Relaxed point defects in GaTaO4 (Pnc2)

Each is one defect in a periodic cell, named by the atoms that it adds and removes. Nearby atoms may have rearranged, and its site needn't be the most stable one. Unless it was free, the lattice is the bulk crystal's, which may come from another functional.

V in place of one Ga atom (Ga15O64Ta16V, charge +1, atomic moments summing to 0.9 μB), loosely relaxed in r2SCAN:
96
Lattice="0 9.2737 -5.5755 0 9.2737 5.5755 9.8709 0 -5.5755" pbc="T T T"
O 9.023 8.229 -9.619
Ta 7.404 9.266 -9.193
Ga 9.855 11.596 -8.36
O 8.25 5.918 -8.06
O 6.564 8.002 -8.059
O 8.232 10.547 -8.063
O 9.011 3.359 -6.835
O 5.811 5.892 -6.822
O 4.051 8.016 -6.816
O 8.998 8.017 -6.824
O 5.786 10.536 -6.832
O 8.976 12.666 -6.834
Ta 7.405 6.955 -6.392
Ta 7.386 11.597 -6.401
Ga 9.867 4.628 -5.596
Ga 4.93 9.275 -5.595
Ga 9.862 9.274 -5.586
Ga 4.952 13.95 -5.56
Ga 9.862 13.912 -5.601
O 6.56 3.593 -5.269
O 3.304 5.665 -5.258
O 8.248 5.672 -5.273
O 1.609 8.213 -5.262
O 6.556 8.236 -5.275
O 3.286 10.307 -5.277
O 8.241 10.322 -5.278
O 6.555 12.879 -5.269
O 8.244 14.968 -5.269
O 8.982 12.864 -4.062
O 4.05 3.559 -4.021
O 8.991 3.563 -4.042
O 5.812 5.699 -4.034
O 4.058 8.199 -4.036
O 8.99 8.21 -4.026
O 0.85 10.307 -4.018
O 5.797 10.345 -4.046
O 4.056 12.843 -4.041
O 5.805 14.986 -4.025
Ta 2.454 4.629 -3.608
Ta 7.408 4.638 -3.608
Ta 2.483 9.259 -3.602
Ta 7.392 9.283 -3.62
Ta 2.467 13.908 -3.604
Ta 7.393 13.925 -3.609
Ga 9.832 11.633 -2.862
Ga 4.946 2.294 -2.834
Ga 4.937 6.946 -2.799
Ga 0.004 6.95 -2.791
Ga 4.931 11.595 -2.805
Ga 4.935 16.233 -2.787
O 3.285 1.273 -2.47
O 1.61 3.321 -2.467
O 6.549 3.36 -2.489
O 3.309 5.899 -2.481
O 8.256 5.929 -2.485
O 1.625 7.991 -2.481
O 6.565 8.002 -2.484
O 3.307 10.546 -2.484
O 8.255 10.555 -2.496
O 1.618 12.623 -2.487
O 6.563 12.637 -2.481
O 3.309 15.18 -2.473
O 0.88 5.874 -1.252
O 5.813 10.52 -1.26
O 0.871 15.161 -1.255
O 4.076 3.406 -1.222
O 5.813 5.896 -1.243
O 4.058 8.013 -1.248
O 9.018 8.046 -1.195
O 0.867 10.53 -1.238
O 4.058 12.656 -1.246
O 0.835 1.179 -1.114
Ta 2.539 2.374 -0.83
Ta 2.464 6.95 -0.822
Ta 7.406 6.958 -0.835
Ta 2.464 11.592 -0.822
Ta 7.391 11.596 -0.835
Ta 2.47 16.208 -0.825
V 0.039 0.045 0.001
Ga 4.937 9.268 -0.025
Ga 4.937 13.909 -0.011
O 1.613 3.569 0.301
O 3.304 5.674 0.31
O 1.617 8.232 0.305
O 6.565 8.229 0.302
O 3.309 10.312 0.304
O 8.245 10.304 0.286
O 1.612 12.863 0.31
O 0.881 5.692 1.53
O 4.067 8.205 1.545
O 5.814 10.334 1.523
O 0.873 14.972 1.543
O 0.866 10.338 1.578
Ta 2.472 9.26 1.951
Ga 0.012 6.951 2.754
O 1.626 7.996 3.094

Pt in place of one Ga atom (Ga15O64PtTa16, charge +1), loosely relaxed in r2SCAN:
96
Lattice="0 9.2737 -5.5755 0 9.2737 5.5755 9.8709 0 -5.5755" pbc="T T T"
O 8.966 8.196 -9.597
Ta 7.323 9.309 -9.154
Ga 9.858 11.616 -8.339
O 8.246 5.92 -8.056
O 6.553 7.994 -8.05
O 8.25 10.551 -8.063
O 9 3.377 -6.816
O 5.815 5.885 -6.821
O 4.072 8.019 -6.829
O 8.997 8.013 -6.826
O 5.821 10.521 -6.848
O 8.986 12.67 -6.816
Ta 7.404 6.946 -6.385
Ta 7.401 11.598 -6.387
Ga 4.952 9.277 -5.613
Ga 4.936 13.912 -5.573
Ga 9.867 13.922 -5.585
Pt 0.001 9.275 -5.459
O 6.562 3.596 -5.262
O 3.309 5.678 -5.262
O 8.255 5.673 -5.263
O 1.683 8.228 -5.269
O 6.561 8.231 -5.271
O 3.32 10.307 -5.259
O 8.248 10.316 -5.272
O 6.556 12.868 -5.263
O 8.241 14.961 -5.268
O 4.053 3.577 -4.032
O 9.003 3.57 -4.025
O 5.819 5.699 -4.032
O 4.081 8.185 -4.036
O 8.994 8.209 -4.034
O 5.809 10.339 -4.045
O 0.906 10.356 -4.023
O 4.062 12.842 -4.035
O 8.991 12.853 -4.034
O 5.81 14.981 -4.036
Ta 2.455 4.634 -3.601
Ta 7.416 4.643 -3.601
Ta 2.547 9.241 -3.579
Ta 7.402 9.272 -3.609
Ta 2.466 13.9 -3.615
Ta 7.407 13.922 -3.614
Ga 4.926 2.348 -2.794
Ga 0.013 6.933 -2.764
Ga 4.945 6.928 -2.795
Ga 4.938 11.595 -2.808
Ga 9.864 11.591 -2.814
Ga 4.935 16.226 -2.809
O 3.319 1.277 -2.476
O 1.624 3.34 -2.472
O 6.562 3.367 -2.478
O 3.31 5.907 -2.478
O 8.248 5.935 -2.472
O 1.622 7.997 -2.488
O 6.553 7.997 -2.476
O 3.319 10.553 -2.475
O 8.248 10.552 -2.486
O 1.625 12.628 -2.481
O 6.558 12.641 -2.483
O 3.313 15.181 -2.482
O 4.05 8.025 -1.271
O 0.875 10.534 -1.252
O 5.8 10.528 -1.254
O 0.886 1.243 -1.247
O 4.069 3.39 -1.236
O 0.886 5.877 -1.242
O 5.803 5.885 -1.237
O 8.985 8.032 -1.245
O 4.056 12.662 -1.245
O 0.873 15.171 -1.243
Ta 7.381 11.624 -0.855
Ta 2.491 16.2 -0.854
Ta 2.496 2.322 -0.815
Ta 2.47 6.95 -0.812
Ta 7.376 6.954 -0.816
Ta 2.467 11.603 -0.809
Ga 0.005 4.628 -0.009
Ga 0 9.274 -0.019
Ga 4.92 9.27 -0.039
Ga 4.936 13.911 -0.007
O 1.63 3.587 0.308
O 3.315 5.68 0.313
O 1.623 8.232 0.302
O 6.551 8.241 0.317
O 3.31 10.316 0.304
O 8.188 10.321 0.308
O 1.615 12.875 0.312
O 0.881 5.696 1.54
O 4.062 8.21 1.531
O 0.879 10.341 1.539
O 5.789 10.364 1.539
O 0.868 14.98 1.548
Ta 2.47 9.277 1.966
Ga 0.009 6.955 2.76
O 1.625 7.996 3.089

Pt in place of one Ga atom (Ga15O64PtTa16, charge +3, atomic moments summing to 1.8 μB), loosely relaxed in r2SCAN:
96
Lattice="0 9.2737 -5.5755 0 9.2737 5.5755 9.8709 0 -5.5755" pbc="T T T"
Pt 9.868 9.277 -11.016
O 8.994 8.225 -9.598
Ta 7.289 9.323 -9.126
Ga 9.85 11.636 -8.313
O 8.248 5.92 -8.05
O 8.255 10.551 -8.067
O 6.551 7.99 -8.044
O 5.816 10.523 -6.876
O 9.025 3.34 -6.817
O 5.812 5.886 -6.822
O 4.061 8.027 -6.837
O 8.996 8.009 -6.829
O 8.972 12.687 -6.819
Ta 7.401 6.94 -6.372
Ta 7.396 11.608 -6.388
Ga 4.951 9.288 -5.636
Ga 9.862 13.928 -5.587
Ga 4.937 13.912 -5.531
O 8.222 1.05 -5.265
O 6.57 3.597 -5.259
O 3.301 5.677 -5.258
O 8.265 5.665 -5.261
O 1.645 8.227 -5.265
O 6.554 8.238 -5.275
O 3.275 10.285 -5.269
O 8.248 10.321 -5.277
O 6.561 12.88 -5.26
O 8.25 14.998 -5.267
O 4.083 8.177 -4.058
O 5.792 10.349 -4.06
O 4.044 3.574 -4.029
O 9.007 3.565 -4.026
O 5.828 5.702 -4.03
O 8.99 8.208 -4.017
O 0.879 10.324 -4.022
O 4.062 12.83 -4.04
O 8.982 12.871 -4.047
O 5.809 14.991 -4.039
Ta 2.443 4.631 -3.6
Ta 7.429 4.644 -3.6
Ta 7.388 9.285 -3.629
Ta 2.469 13.89 -3.61
Ta 7.403 13.934 -3.61
Ta 2.583 9.226 -3.55
Ga 9.84 11.609 -2.865
Ga 4.931 2.347 -2.82
Ga 4.941 6.927 -2.819
Ga 4.936 11.599 -2.807
Ga 4.936 16.223 -2.806
Ga 0.021 6.911 -2.737
O 3.299 1.274 -2.47
O 1.614 3.314 -2.46
O 6.56 3.373 -2.482
O 3.312 5.901 -2.482
O 8.258 5.96 -2.46
O 1.617 7.997 -2.492
O 6.571 8.001 -2.471
O 8.253 10.545 -2.488
O 3.321 10.558 -2.469
O 1.624 12.627 -2.476
O 6.569 12.645 -2.474
O 3.304 15.177 -2.474
O 4.054 8.023 -1.299
O 0.876 10.538 -1.253
O 5.809 10.52 -1.263
O 0.837 1.197 -1.161
O 4.09 3.396 -1.221
O 0.9 5.86 -1.243
O 5.783 5.88 -1.221
O 9.032 8.08 -1.163
O 4.06 12.661 -1.246
O 0.85 15.204 -1.245
Ta 7.363 11.628 -0.865
Ta 2.507 16.192 -0.865
Ta 2.549 2.367 -0.836
Ta 2.475 6.94 -0.812
Ta 7.326 6.914 -0.837
Ta 2.471 11.608 -0.797
Ga 4.92 9.259 -0.062
Ga 0.01 4.62 -0.01
Ga 0 9.274 -0.026
Ga 4.936 13.911 -0.002
O 1.62 3.551 0.31
O 3.311 5.669 0.317
O 1.622 8.227 0.298
O 6.595 8.263 0.307
O 3.317 10.31 0.301
O 1.606 12.882 0.314
O 0.891 5.679 1.527
O 4.08 8.201 1.519
O 5.788 10.372 1.518
O 0.865 14.986 1.547
O 0.882 10.342 1.558
Ta 2.484 9.264 1.946
Ga 0.032 6.939 2.713
O 1.619 8.005 3.089

Pt in place of one Ga atom (Ga15O64PtTa16, charge -1), loosely relaxed in r2SCAN:
96
Lattice="0 9.2737 -5.5755 0 9.2737 5.5755 9.8709 0 -5.5755" pbc="T T T"
O 9.001 8.133 -9.562
Ta 7.438 9.322 -9.229
Ga 9.841 11.655 -8.334
O 8.262 5.907 -8.056
O 6.603 8.013 -8.073
O 8.257 10.538 -8.017
O 9.006 3.422 -6.833
O 5.832 5.904 -6.842
O 4.123 8.011 -6.831
O 9.024 8.014 -6.808
O 5.801 10.542 -6.775
O 8.991 12.667 -6.805
Ta 7.412 6.978 -6.415
Ta 7.394 11.582 -6.379
Ga 9.865 4.647 -5.579
Ga 4.939 9.253 -5.558
Pt 0.006 9.275 -5.454
O 6.547 3.688 -5.292
O 8.255 5.713 -5.266
O 6.589 8.243 -5.262
O 3.296 10.296 -5.284
O 8.267 10.322 -5.258
O 6.563 12.89 -5.286
O 8.265 14.949 -5.274
O 7.871 1.366 -5.087
O 2.022 7.926 -5.097
O 4.052 12.816 -4.073
O 5.835 15.016 -4.077
O 4.083 3.544 -4.024
O 9.006 3.632 -4.005
O 5.803 5.74 -4.024
O 9.012 8.221 -4.012
O 0.878 10.419 -3.985
O 5.853 10.377 -4.047
O 8.985 12.837 -4.035
O 4.184 8.317 -3.919
Ta 2.444 9.234 -3.655
Ta 2.507 4.627 -3.62
Ta 7.377 4.657 -3.619
Ta 7.418 9.282 -3.599
Ta 2.476 13.897 -3.632
Ta 7.41 13.932 -3.63
Ga 4.936 2.304 -2.781
Ga 0.041 6.901 -2.76
Ga 4.95 6.981 -2.78
Ga 4.904 11.563 -2.823
Ga 4.985 16.267 -2.825
O 3.303 1.264 -2.462
O 1.643 3.349 -2.489
O 6.575 3.347 -2.492
O 3.313 5.933 -2.492
O 8.242 5.933 -2.487
O 6.583 8.019 -2.462
O 3.284 10.542 -2.498
O 8.249 10.563 -2.461
O 1.624 12.646 -2.482
O 6.49 12.685 -2.542
O 3.397 15.146 -2.544
O 1.629 8.013 -2.447
O 4.069 3.394 -1.259
O 5.819 5.887 -1.261
O 5.766 10.543 -1.254
O 4.053 12.651 -1.266
O 0.88 15.132 -1.259
O 0.885 1.279 -1.242
O 0.895 5.885 -1.231
O 4.083 8.012 -1.199
O 9.001 8.002 -1.246
O 0.862 10.538 -1.232
Ta 7.35 11.674 -0.9
Ta 2.537 16.154 -0.903
Ta 2.474 2.326 -0.826
Ta 2.49 6.971 -0.806
Ta 7.411 6.956 -0.824
Ta 2.474 11.576 -0.841
Ga 4.943 13.914 -0.051
Ga 4.943 4.641 -0.025
Ga 0.007 9.277 -0.008
Ga 4.946 9.299 0.015
Ga 0.021 13.908 -0.005
O 1.622 3.605 0.302
O 3.322 5.666 0.289
O 1.619 8.233 0.315
O 6.591 8.265 0.289
O 3.297 10.313 0.313
O 1.63 12.842 0.307
O 3.338 14.867 0.282
O 0.9 5.72 1.538
O 4.035 8.181 1.528
O 0.874 10.334 1.566
O 0.88 14.926 1.567
O 5.702 10.239 1.657
Ta 2.468 9.275 1.973
Ga 0.013 6.948 2.785
Ga 0.002 11.608 2.786
O 1.639 7.991 3.11

Pt in place of one Ga atom (Ga15O64PtTa16, charge -3), loosely relaxed in r2SCAN:
96
Lattice="0 9.2737 -5.5755 0 9.2737 5.5755 9.8709 0 -5.5755" pbc="T T T"
O 8.976 8.152 -9.36
Ta 7.5 9.271 -9.242
Ga 9.832 11.612 -8.333
O 8.255 5.889 -8.02
O 6.58 8.026 -8.005
O 8.232 10.543 -7.987
O 9.037 3.437 -6.795
O 5.823 5.902 -6.799
O 4.076 8.016 -6.773
O 9.002 12.633 -6.789
O 9.026 7.997 -6.716
O 5.803 10.517 -6.727
Ta 7.402 6.998 -6.387
Ta 7.402 11.533 -6.339
Ga 4.919 13.871 -5.562
Ga 9.863 13.932 -5.606
Ga 4.939 9.249 -5.466
Ga 9.868 9.271 -5.528
O 6.587 3.593 -5.279
O 8.212 14.934 -5.309
O 8.167 1.131 -5.17
O 8.24 5.693 -5.248
O 1.677 8.146 -5.18
O 6.6 8.221 -5.184
O 3.297 10.311 -5.241
O 8.241 10.287 -5.192
O 6.551 12.834 -5.243
O 4.08 3.562 -4.039
O 9.003 3.602 -3.993
O 5.774 5.647 -4.038
O 4.01 8.212 -4.031
O 9.046 8.207 -3.986
O 5.835 10.304 -3.954
O 4.05 12.832 -4.007
O 9.031 12.892 -4.039
O 5.818 14.987 -4.024
O 0.904 10.439 -3.909
Ta 2.496 4.636 -3.676
Ta 7.388 4.636 -3.614
Ta 2.355 9.322 -3.622
Ta 2.471 13.914 -3.555
Ta 7.41 13.936 -3.622
Ta 7.449 9.209 -3.439
Ga 4.813 6.919 -2.89
Ga 4.961 2.317 -2.761
Ga 4.962 11.565 -2.78
Ga 4.977 16.272 -2.784
Ga 0.039 6.894 -2.734
O 6.328 7.878 -2.567
O 8.239 10.756 -2.576
O 3.344 1.288 -2.462
O 1.662 3.437 -2.5
O 6.586 3.359 -2.456
O 3.27 5.902 -2.475
O 8.254 5.936 -2.484
O 3.334 10.519 -2.454
O 1.645 12.583 -2.477
O 6.532 12.694 -2.479
O 3.413 15.163 -2.492
O 1.634 7.996 -2.437
O 8.165 8.549 -1.625
O 0.948 1.372 -1.356
O 1.041 14.913 -1.392
O 4.083 3.382 -1.246
O 5.749 5.844 -1.226
O 0.879 5.89 -1.227
O 4.047 8.02 -1.181
O 0.871 10.508 -1.191
O 5.864 10.498 -1.23
O 4.075 12.637 -1.238
Ta 7.302 6.964 -0.897
Ta 2.45 16.238 -0.869
Ta 2.442 2.31 -0.803
Ta 2.491 6.973 -0.787
Ta 2.466 11.567 -0.848
Ta 7.483 11.582 -0.834
Pt 9.811 8.282 -0.665
Ga 0.011 4.656 0.01
Ga 4.985 9.291 0.041
Ga 4.96 13.897 -0.047
O 1.637 3.62 0.335
O 3.309 5.673 0.338
O 1.632 8.242 0.317
O 3.34 10.319 0.304
O 1.635 12.845 0.297
O 3.332 14.95 0.271
O 6.543 8.179 0.386
O 0.892 5.71 1.519
O 4.103 8.222 1.543
O 0.902 10.358 1.536
O 0.886 14.985 1.501
O 5.776 10.324 1.623
Ta 2.524 9.321 1.942
Ga 0.078 6.92 2.783
Ga 0.048 11.647 2.758
O 1.831 7.909 2.951

Pt in place of one Ga atom (Ga15O64PtTa16, charge -2, atomic moments summing to 0.9 μB), loosely relaxed in r2SCAN:
96
Lattice="0 9.2737 -5.5755 0 9.2737 5.5755 9.8709 0 -5.5755" pbc="T T T"
O 8.973 8.11 -9.548
Ta 7.472 9.279 -9.222
Ga 9.853 11.624 -8.329
O 8.254 5.895 -8.037
O 6.575 8.015 -8.024
O 8.252 10.521 -7.99
O 9.054 3.412 -6.796
O 5.813 5.913 -6.807
O 4.046 8.024 -6.783
O 9.01 8.02 -6.791
O 9.001 12.625 -6.794
O 5.815 10.51 -6.733
Ta 7.403 6.985 -6.389
Ta 7.412 11.525 -6.331
Ga 4.927 13.86 -5.582
Ga 9.847 13.927 -5.601
Ga 4.95 9.256 -5.459
O 6.596 3.598 -5.273
O 8.253 5.695 -5.256
O 6.561 12.842 -5.253
O 8.21 14.957 -5.323
O 8.156 1.135 -5.151
O 6.608 8.214 -5.191
O 3.323 10.334 -5.224
O 8.255 10.273 -5.191
O 1.754 8.196 -5.137
O 4.075 3.565 -4.034
O 9.011 3.606 -3.993
O 5.781 5.65 -4.042
O 4.031 8.232 -4.019
O 9.059 8.177 -3.999
O 4.088 12.823 -4.004
O 9.019 12.895 -4.045
O 5.805 14.987 -4.03
O 5.869 10.299 -3.948
O 0.932 10.454 -3.902
Ta 2.485 4.634 -3.662
Ta 7.392 4.627 -3.614
Ta 2.384 9.342 -3.572
Ta 2.514 13.881 -3.596
Ta 7.398 13.936 -3.622
Ta 7.469 9.193 -3.427
Ga 4.817 6.924 -2.896
Ga 4.964 2.319 -2.762
Ga 0.028 6.912 -2.766
Ga 4.991 11.553 -2.765
Ga 4.952 16.262 -2.781
O 6.339 7.881 -2.56
O 8.249 10.732 -2.557
O 3.361 1.282 -2.472
O 6.593 3.348 -2.459
O 1.652 3.42 -2.5
O 3.269 5.908 -2.481
O 8.258 5.938 -2.48
O 1.652 12.634 -2.458
O 6.548 12.695 -2.471
O 3.348 15.18 -2.489
O 1.618 8.004 -2.431
O 3.36 10.55 -2.428
O 8.218 8.497 -1.605
O 0.927 15.02 -1.348
O 4.082 3.367 -1.248
O 5.743 5.848 -1.247
O 0.874 5.891 -1.24
O 4.029 8.026 -1.186
O 0.896 10.517 -1.206
O 5.865 10.5 -1.214
O 4.09 12.649 -1.227
Ta 7.267 6.958 -0.884
Ta 2.451 2.28 -0.818
Ta 2.476 6.965 -0.788
Ta 2.486 11.584 -0.824
Ta 7.485 11.576 -0.822
Ta 2.443 16.238 -0.834
Pt 9.854 8.416 -0.512
Ga 0.022 4.64 -0.008
Ga 0.004 9.267 0.012
Ga 4.951 9.283 0.039
Ga 4.965 13.901 -0.034
O 1.648 3.588 0.316
O 3.325 5.659 0.312
O 1.623 8.234 0.333
O 3.325 10.321 0.334
O 1.627 12.868 0.294
O 3.325 14.95 0.274
O 6.509 8.181 0.378
O 0.918 5.679 1.485
O 0.892 10.367 1.515
O 0.886 14.996 1.499
O 4.044 8.211 1.567
O 5.785 10.302 1.623
Ta 2.476 9.317 1.979
Ga 0.062 6.839 2.708
Ga 0.038 11.646 2.75
O 1.668 7.949 3.032
O 0.975 10.564 4.177

Pt in place of one Ga atom (Ga15O64PtTa16, atomic moments summing to 0.9 μB), loosely relaxed in r2SCAN:
96
Lattice="0 9.2737 -5.5755 0 9.2737 5.5755 9.8709 0 -5.5755" pbc="T T T"
O 8.947 8.191 -9.599
Ta 7.33 9.323 -9.16
Ga 9.867 11.602 -8.359
O 8.248 5.915 -8.056
O 6.557 7.987 -8.053
O 8.255 10.548 -8.044
O 9.007 3.388 -6.825
O 5.818 5.885 -6.821
O 4.088 8.014 -6.83
O 8.997 8.017 -6.826
O 5.826 10.522 -6.829
O 8.992 12.663 -6.819
Ta 7.404 6.949 -6.394
Ta 7.407 11.596 -6.384
Ga 4.954 9.269 -5.602
Ga 9.868 13.919 -5.59
Pt 0 9.274 -5.5
O 6.553 3.614 -5.269
O 3.318 5.661 -5.269
O 8.256 5.678 -5.267
O 6.573 8.233 -5.268
O 3.328 10.304 -5.263
O 8.254 10.317 -5.266
O 6.557 12.875 -5.273
O 8.244 14.957 -5.272
O 8.043 1.151 -5.183
O 1.828 8.123 -5.184
O 4.056 3.573 -4.03
O 9.009 3.58 -4.022
O 5.817 5.704 -4.03
O 4.141 8.227 -3.986
O 8.997 8.208 -4.038
O 0.924 10.36 -4.027
O 5.829 10.351 -4.045
O 4.058 12.835 -4.047
O 8.989 12.846 -4.039
O 5.814 14.988 -4.048
Ta 2.463 4.643 -3.611
Ta 7.409 4.634 -3.611
Ta 2.54 9.226 -3.587
Ta 7.407 9.272 -3.603
Ta 2.467 13.899 -3.62
Ta 7.405 13.923 -3.619
Ga 4.919 2.344 -2.785
Ga 0.004 6.946 -2.783
Ga 4.953 6.932 -2.783
Ga 4.931 11.591 -2.811
Ga 4.941 16.231 -2.811
O 3.316 1.274 -2.472
O 1.634 3.354 -2.481
O 6.563 3.359 -2.481
O 3.31 5.916 -2.48
O 8.238 5.922 -2.479
O 1.617 8 -2.47
O 6.557 8.002 -2.471
O 3.314 10.56 -2.478
O 8.249 10.556 -2.479
O 1.624 12.632 -2.482
O 6.534 12.658 -2.505
O 3.339 15.164 -2.505
O 4.046 8.024 -1.251
O 8.967 8.017 -1.282
O 0.874 10.531 -1.252
O 5.784 10.533 -1.255
O 0.865 15.159 -1.251
O 4.069 3.388 -1.243
O 0.879 5.885 -1.244
O 5.803 5.886 -1.242
O 4.053 12.662 -1.246
Ta 7.378 11.625 -0.86
Ta 2.494 16.197 -0.86
Ta 2.489 2.312 -0.813
Ta 2.465 6.953 -0.809
Ta 7.383 6.964 -0.812
Ta 2.467 11.599 -0.819
Ga 0.003 4.63 -0.015
Ga 4.936 4.637 -0.007
Ga 0 9.274 -0.02
Ga 4.918 9.279 -0.026
Ga 4.936 13.911 -0.012
O 1.626 3.591 0.302
O 3.313 5.674 0.303
O 1.616 8.231 0.309
O 6.542 8.244 0.313
O 3.298 10.315 0.307
O 1.615 12.87 0.308
O 0.883 5.703 1.535
O 4.042 8.198 1.532
O 0.875 10.342 1.536
O 5.73 10.322 1.588
O 0.862 14.969 1.552
Ta 2.463 9.278 1.972
Ga 0 6.948 2.765
Ga 0.001 11.6 2.765
O 1.623 7.992 3.095
O 0.907 10.531 4.29

Pt in place of one Ga atom (Ga15O64PtTa16, charge +2, atomic moments summing to 0.9 μB), loosely relaxed in r2SCAN:
96
Lattice="0 9.2737 -5.5755 0 9.2737 5.5755 9.8709 0 -5.5755" pbc="T T T"
O 8.991 8.22 -9.604
Ta 7.3 9.324 -9.148
Ga 9.851 11.624 -8.327
O 8.25 5.926 -8.058
O 6.556 7.995 -8.052
O 8.249 10.551 -8.065
O 5.819 10.526 -6.863
O 9.006 3.366 -6.819
O 5.816 5.885 -6.822
O 4.07 8.021 -6.834
O 9 8.012 -6.828
O 8.979 12.679 -6.818
Ta 7.405 6.944 -6.382
Ta 7.399 11.604 -6.386
Ga 4.954 9.284 -5.63
Ga 9.867 13.925 -5.587
Pt 0 9.275 -5.458
Ga 4.936 13.911 -5.544
O 6.565 3.598 -5.258
O 3.306 5.676 -5.258
O 8.26 5.673 -5.261
O 1.675 8.225 -5.267
O 6.56 8.236 -5.276
O 3.307 10.302 -5.262
O 8.249 10.319 -5.275
O 6.562 12.88 -5.262
O 8.251 14.992 -5.267
O 5.801 10.346 -4.055
O 4.048 3.575 -4.029
O 9.005 3.571 -4.024
O 5.823 5.701 -4.03
O 4.089 8.178 -4.047
O 8.993 8.209 -4.018
O 0.88 10.329 -4.028
O 4.061 12.836 -4.037
O 8.985 12.863 -4.042
O 5.811 14.986 -4.038
Ta 2.447 4.63 -3.6
Ta 7.424 4.646 -3.6
Ta 2.571 9.225 -3.573
Ta 7.393 9.28 -3.621
Ta 2.468 13.896 -3.607
Ta 7.404 13.927 -3.607
Ga 4.928 2.351 -2.805
Ga 0.021 6.925 -2.751
Ga 4.944 6.924 -2.805
Ga 4.935 11.595 -2.807
Ga 9.847 11.603 -2.833
Ga 4.937 16.226 -2.807
O 3.307 1.274 -2.471
O 1.618 3.324 -2.462
O 6.561 3.373 -2.479
O 3.311 5.901 -2.479
O 8.253 5.951 -2.462
O 1.623 7.997 -2.49
O 6.565 8 -2.471
O 8.246 10.55 -2.487
O 3.316 10.553 -2.477
O 1.622 12.622 -2.482
O 6.559 12.644 -2.479
O 3.313 15.178 -2.478
O 4.052 8.021 -1.286
O 0.872 10.535 -1.253
O 5.802 10.526 -1.259
O 0.85 1.212 -1.205
O 4.08 3.392 -1.227
O 0.892 5.869 -1.243
O 5.791 5.882 -1.228
O 9.021 8.063 -1.205
O 4.055 12.662 -1.246
O 0.866 15.181 -1.246
Ta 7.375 11.628 -0.858
Ta 2.497 16.195 -0.857
Ta 2.53 2.343 -0.822
Ta 2.472 6.944 -0.811
Ta 7.341 6.934 -0.822
Ta 2.467 11.604 -0.807
Ga 4.918 9.264 -0.056
Ga 0.005 4.624 -0.011
Ga 0 9.274 -0.02
Ga 4.936 13.911 -0.004
O 1.619 3.556 0.309
O 3.309 5.668 0.314
O 1.621 8.229 0.3
O 6.563 8.246 0.314
O 3.311 10.312 0.3
O 8.195 10.324 0.31
O 1.61 12.875 0.314
O 0.887 5.687 1.532
O 4.071 8.204 1.522
O 5.782 10.37 1.528
O 0.867 14.98 1.549
O 0.879 10.34 1.557
Ta 2.479 9.269 1.954
Ga 0.025 6.945 2.743
O 1.627 7.999 3.088
